Relaxed structures: La2SbSe

The Se and Sb atoms of La2SbSe were arranged in different patterns on the sites that they share. All patterns used one cell of 16 atoms with 8 of these sites, and the atoms and the lattice relaxed.

La2SbSe (Imma), relaxed in r2SCAN (VASP):
{"group": "Imma", "cell": {"a": 8.982, "b": 12.69, "c": 8.957}, "sites": [["La", "4e", 0, 0.25, 0.0058], ["La", "4e", 0, 0.25, 0.4928], ["La", "8g", 0.25, 0.0032, 0.25], ["Sb", "4b", 0, 0, 0.5], ["Sb", "4d", 0.25, 0.25, 0.75], ["Se", "4a", 0, 0, 0], ["Se", "4c", 0.25, 0.25, 0.25]]}

La2SbSe (Fd-3m), relaxed in r2SCAN (VASP):
{"group": "Fd-3m", "origin": 2, "cell": {"a": 12.671}, "sites": [["La", "32e", 0.0035, 0.0035, 0.7465], ["Sb", "16c", 0, 0, 0], ["Se", "16d", 0, 0, 0.5]]}
